Relaxed structures: P3121 AlPO4(0001) on P312 SrGeTeO6(0001)

2 cells of AlPO4(0001) on 2 of SrGeTeO6(0001), with [2-1-10] along [2-1-10]; the film is strained by +3.6% and +3.6% in the plane and −2.5% along its normal. The learned potential PET-MAD placed the film on the substrate, for up to three pairs of terminations. DFT then relaxed up to 6 Å on each side of the interface, with the rest of the substrate held and the rest of the film rigid, and the same atoms of each slab alone.

The interface (12 Al, 8 Ge, 96 O, 12 P, 8 Sr and 8 Te atoms), relaxed in r2SCAN+rVV10:
144
Lattice="-2.5336 4.3884 0 -7.6009 -4.3884 0 0 0 56" pbc="T T F"
Sr -10.077 -0.023 6.996
O -7.127 -0.027 8.121
O -6.67 -2.678 8.194
O -9.118 -1.751 8.151
O -4.068 -1.63 8.204
O -1.886 -0.025 8.226
O -4.064 1.725 8.164
Te -7.565 1.483 9.235
Ge -5.075 2.885 9.248
Ge -7.582 -1.424 9.287
Te -2.56 1.442 9.309
O -8.542 -2.694 10.345
O -6.032 -1.638 10.332
O -8.235 0.005 10.338
O -5.984 1.631 10.35
O -3.134 -0.051 10.366
O -3.509 2.743 10.37
Sr -7.599 -4.38 11.986
Sr -5.067 -0.01 11.984
O -6.648 -2.711 13.608
O -9.159 -1.664 13.608
O -4.092 -1.664 13.608
O -6.996 -0.013 13.608
O -1.929 -0.013 13.608
O -4.114 1.677 13.608
Te -5.067 -2.926 14.683
Ge -7.601 -1.463 14.683
Ge -2.534 -1.463 14.683
Te -2.534 1.463 14.683
O -8.554 -2.711 15.758
O -6.043 -1.664 15.758
O -8.206 -0.013 15.758
O -3.139 -0.013 15.758
O -6.02 1.677 15.758
O -3.509 2.724 15.758
Sr -5.067 0 17.382
Sr 0 0 17.382
O -6.648 -2.711 19.006
O -9.159 -1.664 19.006
O -4.092 -1.664 19.006
O -6.996 -0.013 19.006
O -1.929 -0.013 19.006
O -4.114 1.677 19.006
Te -5.067 -2.926 20.081
Ge -7.601 -1.463 20.081
Ge -2.534 -1.463 20.081
Te -2.534 1.463 20.081
O -8.554 -2.711 21.155
O -6.043 -1.664 21.155
O -8.206 -0.013 21.155
O -3.139 -0.013 21.155
O -6.02 1.677 21.155
O -3.509 2.724 21.155
Sr -10.107 -0.017 22.773
Sr -5.099 0.016 22.784
O -6.658 -2.658 24.318
O -4.099 -1.697 24.302
O -1.931 -0.046 24.346
O -9.133 -1.704 24.45
O -7.047 -0.016 24.416
O -4.076 1.698 24.435
Te -5.122 -2.902 25.446
Ge -2.593 -1.475 25.384
Ge -7.581 -1.465 25.492
Te -2.485 1.408 25.487
O -6.017 1.649 26.438
O -8.391 -2.985 26.492
O -6.035 -1.595 26.497
O -8.474 -0.012 26.453
O -3.201 -0.046 26.466
O -3.371 2.786 26.585
Al -2.597 4.208 27.571
Sr -4.867 0.651 28.364
O -1.381 0.051 28.749
O -9.15 -0.962 28.757
O -6.721 -0.42 29.022
O -3.501 -1.224 29.111
P -8.036 -0.507 29.728
P -2.221 -0.765 29.755
O -4.011 2.304 30.161
O -8.456 0.869 30.279
O -7.922 -1.53 30.878
O -2.449 0.133 30.99
Al -6.592 -2.493 31.496
Al -3.402 1.474 31.609
O -5.35 -1.548 32.318
O -2.706 2.807 32.422
O -4.674 0.827 32.628
O -7.268 -3.52 32.715
P -5.224 -0.417 33.347
P -2.683 3.985 33.377
O -6.616 -0.106 33.916
O -1.549 -0.106 33.916
O -9.344 -0.805 34.502
O -4.276 -0.805 34.502
Al -7.742 -0.596 35.157
Al -2.675 -0.596 35.157
O -7.144 -2.08 35.844
O -4.611 2.308 35.844
O -7.843 0.663 36.359
O -2.775 0.663 36.359
P -6.213 -2.633 36.927
P -3.679 1.756 36.927
O -5.304 -1.521 37.459
O -2.771 2.867 37.459
O -7.098 -3.204 38.038
O -4.564 1.184 38.038
Al -5.204 -0.293 38.695
Al -2.67 4.095 38.695
O -6.801 -0.104 39.354
O -1.734 -0.104 39.354
O -9.157 -0.823 39.929
O -4.089 -0.823 39.929
P -7.741 -0.586 40.462
P -2.674 -0.586 40.462
O -7.239 -1.912 41.027
O -4.706 2.476 41.027
O -7.754 0.497 41.546
O -2.687 0.497 41.546
Al -6.203 -2.631 42.233
Al -3.67 1.758 42.233
O -5.217 -1.351 42.885
O -2.683 3.038 42.885
O -7.194 -3.359 43.473
O -4.66 1.029 43.473
P -5.075 -0.337 44.025
P -2.563 4.059 44.024
O -1.374 -0.192 44.718
O -6.412 -0.162 44.755
O -4.035 -0.86 45.004
O -9.127 -0.828 45.026
Al -7.657 -0.664 45.88
Al -2.547 -0.672 45.903
O -4.839 2.008 46.493
O -7.194 -2.228 46.571
O -2.755 0.645 47.021
O -7.474 0.89 47.004
O -5.364 -0.967 47.53
P -6.079 -2.365 47.638
Al -5.734 0.757 47.595
P -3.527 1.857 47.565
O -2.839 3.145 47.624
O -4.473 1.353 48.703
O -6.384 -2.837 48.978

The strained slab of P3121 AlPO4(0001) alone (12 Al, 48 O and 12 P atoms), relaxed in r2SCAN+rVV10:
72
Lattice="-2.5336 4.3884 0 -7.6009 -4.3884 0 0 0 33.6" pbc="T T F"
O -7.504 -0.519 6.512
O -1.914 -0.089 6.792
P -2.822 -0.671 7.922
P -8.041 -0.562 7.857
O -4.281 -0.649 7.861
Al -0.781 0.696 7.91
O -9.609 -0.485 7.986
O -7.616 -2.125 8.479
O -4.678 2.447 8.46
O -7.595 0.46 8.935
O -2.312 0.544 9.006
Al -6.188 -2.742 9.616
Al -3.666 1.609 9.597
O -5.316 -1.556 10.478
O -2.762 2.794 10.503
O -7.255 -3.567 10.73
O -4.686 0.835 10.764
P -5.224 -0.399 11.469
P -2.695 3.966 11.468
O -6.617 -0.095 12.02
O -1.55 -0.095 12.02
O -9.345 -0.793 12.607
O -4.277 -0.793 12.607
Al -7.743 -0.584 13.262
Al -2.676 -0.584 13.262
O -7.145 -2.068 13.949
O -4.612 2.32 13.949
O -7.843 0.674 14.464
O -2.776 0.674 14.464
P -6.214 -2.621 15.032
P -3.68 1.767 15.032
O -5.305 -1.51 15.563
O -2.772 2.878 15.563
O -7.099 -3.193 16.143
O -4.565 1.196 16.143
Al -5.205 -0.282 16.8
Al -2.671 4.106 16.8
O -6.802 -0.092 17.459
O -1.735 -0.092 17.459
O -9.158 -0.812 18.034
O -4.09 -0.812 18.034
P -7.742 -0.574 18.567
P -2.675 -0.574 18.567
O -7.24 -1.901 19.132
O -4.707 2.487 19.132
O -7.755 0.509 19.65
O -2.688 0.509 19.65
Al -6.204 -2.619 20.338
Al -3.671 1.769 20.338
O -5.218 -1.339 20.99
O -2.684 3.049 20.99
O -7.195 -3.348 21.578
O -4.661 1.041 21.578
P -5.076 -0.326 22.13
P -2.564 4.07 22.129
O -1.375 -0.18 22.822
O -6.413 -0.151 22.859
O -9.128 -0.816 23.131
O -4.036 -0.848 23.109
Al -7.658 -0.653 23.985
Al -2.548 -0.66 24.008
O -4.84 2.02 24.598
O -7.195 -2.217 24.675
O -2.756 0.657 25.126
O -7.475 0.901 25.109
O -5.365 -0.955 25.635
P -6.08 -2.354 25.743
Al -5.735 0.769 25.7
P -3.528 1.868 25.67
O -2.84 3.156 25.729
O -4.474 1.364 26.808
O -6.386 -2.825 27.083
